Relaxed structures from a DFT study of the aqueous equilibrium [Ni(H2O)6]²⁺ + C4H5NO4²⁻ ⇌ [Ni(C4H5NO4)(H2O)3] + 3 H2O; ligand, in any protonation state: iminodiacetate

They can include metastable forms and fragments. Learned potentials proposed many of the starting structures.

A dissolved species (4 C, 11 H, 1 N, 1 Ni and 7 O atoms, triplet), relaxed in B3LYP-D4 in a continuum of water:
24
pbc="F F F"
Ni -0.053 0.737 -0.346
N 0.141 -0.902 0.938
C -1.038 -1.756 0.709
C -1.698 -1.54 -0.657
O -1.443 -0.442 -1.26
O -2.48 -2.412 -1.082
C 1.442 -1.528 0.64
C 1.97 -1.202 -0.761
O 1.479 -0.177 -1.345
O 2.877 -1.914 -1.234
H 0.14 -0.591 1.909
H -0.797 -2.823 0.835
H -1.803 -1.5 1.459
H 2.189 -1.132 1.346
H 1.408 -2.62 0.773
O -1.586 1.65 0.813
O -0.203 2.228 -1.843
O 1.318 1.953 0.731
H -2.453 1.588 0.378
H -1.459 2.596 0.988
H -0.51 3.089 -1.516
H -0.841 1.981 -2.533
H 2.228 1.809 0.425
H 1.17 2.908 0.636

A dissolved species (4 C, 13 H, 1 N, 1 Ni and 8 O atoms, triplet), relaxed in B3LYP-D4 in a continuum of water:
27
pbc="F F F"
Ni 0.412 -0.363 -0.839
N -0.037 1.051 0.658
C 0.054 0.824 2.114
C -0.784 -0.35 2.649
O -0.639 -1.486 2.081
O -1.521 -0.144 3.634
C -1.311 1.657 0.238
C -1.411 1.744 -1.288
O -0.631 0.983 -1.961
O -2.244 2.519 -1.791
H 0.706 1.718 0.435
H -0.231 1.738 2.658
H 1.106 0.6 2.35
H -1.453 2.658 0.676
H -2.143 1.023 0.584
O 1.447 -1.652 0.449
O 2.232 0.67 -1.214
O -1.371 -1.463 -0.499
O 0.78 -1.637 -2.489
H 2.269 1.062 -2.102
H 1.722 -1.713 -2.714
H -1.329 -2.337 -0.917
H 0.764 -1.727 1.175
H 3.02 0.107 -1.151
H 1.553 -2.547 0.088
H -1.317 -1.629 0.475
H 0.357 -1.306 -3.299

A dissolved species (4 C, 11 H, 1 N, 1 Ni and 7 O atoms, triplet), relaxed in B3LYP-D4 in a continuum of water:
24
pbc="F F F"
Ni -0.737 0.274 0.256
N 1.278 -0.233 0.041
C 1.689 0.22 -1.3
C 0.52 0.382 -2.278
O -0.649 0.498 -1.774
O 0.771 0.443 -3.497
C 1.373 -1.685 0.274
C 0.05 -2.431 0.065
O -1.022 -1.737 0.087
O 0.085 -3.67 -0.066
H 1.843 0.25 0.738
H 2.444 -0.449 -1.741
H 2.146 1.218 -1.206
H 1.652 -1.852 1.326
H 2.153 -2.146 -0.351
O -0.689 0.108 2.382
O -0.38 2.357 0.499
O -2.822 0.612 0.354
H -3.112 1.391 -0.149
H -1.576 0.104 2.778
H -0.995 2.799 1.107
H -0.225 0.843 2.815
H -0.47 2.834 -0.343
H -3.327 -0.129 -0.018

A dissolved species (4 C, 13 H, 1 N, 1 Ni and 8 O atoms, triplet), relaxed in B3LYP-D4 in a continuum of water:
27
pbc="F F F"
Ni 0.494 -0.851 0.199
N 0.195 1.1 -0.539
C -0.954 1.55 -1.351
C -2.336 1.332 -0.711
O -3.128 2.295 -0.684
O -2.612 0.158 -0.287
C 0.493 1.986 0.6
C 1.599 1.403 1.484
O 1.827 0.147 1.373
O 2.198 2.159 2.271
H 1.004 1.128 -1.165
H -0.845 2.616 -1.602
H -0.941 0.974 -2.289
H 0.777 2.997 0.269
H -0.408 2.084 1.226
O -0.925 -1.729 -1.069
O 1.969 -1.149 -1.304
O 0.964 -2.725 1.06
O -0.993 -0.631 1.698
H -1.212 -2.607 -0.773
H -1.694 -1.113 -0.89
H 2.843 -1.374 -0.946
H 1.749 -1.871 -1.915
H 1.699 -2.661 1.691
H 1.249 -3.39 0.411
H -1.773 -0.34 1.165
H -1.238 -1.49 2.077

A dissolved species with 12 outer waters (4 C, 35 H, 1 N, 1 Ni and 19 O atoms, triplet), relaxed in B3LYP-D4 in a continuum of water:
60
pbc="F F F"
Ni -0.3 0.303 0.633
N -0.248 -1.477 1.767
C -1.571 -2.101 1.624
C -2.235 -1.786 0.285
O -1.826 -0.725 -0.321
O -3.147 -2.515 -0.132
C 0.879 -2.293 1.281
C 1.353 -1.888 -0.111
O 1.048 -0.72 -0.506
O 2.044 -2.683 -0.788
H -0.09 -1.251 2.749
H -1.532 -3.192 1.765
H -2.235 -1.688 2.399
H 1.741 -2.139 1.949
H 0.641 -3.367 1.293
O -1.648 1.355 1.868
O -0.199 1.948 -0.735
O 1.245 1.256 1.749
H -2.589 1.416 1.536
H -1.328 2.283 1.908
H -0.822 1.91 -1.507
H 0.688 1.903 -1.16
H 2.143 1.24 1.316
H 1.024 2.202 1.848
O -4.173 1.564 1.023
H -4.14 1.358 0.053
H -4.483 2.481 1.084
O 2.688 -5.213 0.064
H 2.448 -4.29 -0.195
H 3.013 -5.134 0.973
O -1.614 0.257 4.408
H -1.684 0.678 3.519
H -2.008 0.895 5.021
O 1.186 0.104 4.332
H 0.217 0.164 4.488
H 1.298 0.517 3.45
O -0.202 3.672 1.424
H -0.34 4.631 1.422
H -0.231 3.378 0.487
O -3.853 0.689 -1.52
H -3.336 1.263 -2.119
H -3.162 0.082 -1.164
O -1.096 -0.928 -3.059
H -0.176 -1.267 -3.173
H -1.282 -0.976 -2.098
O 3.647 1.253 0.53
H 3.332 1.341 -0.403
H 4.146 2.063 0.713
O 1.467 -1.936 -3.465
H 2.021 -1.183 -3.76
H 1.79 -2.168 -2.566
O 2.278 1.227 -1.824
H 2.539 1.057 -2.755
H 1.907 0.369 -1.503
O -1.687 1.707 -2.99
H -1.402 0.776 -3.19
H -1.407 2.249 -3.742
O 2.91 0.346 -4.389
H 3.847 0.232 -4.616
H 2.509 0.752 -5.174
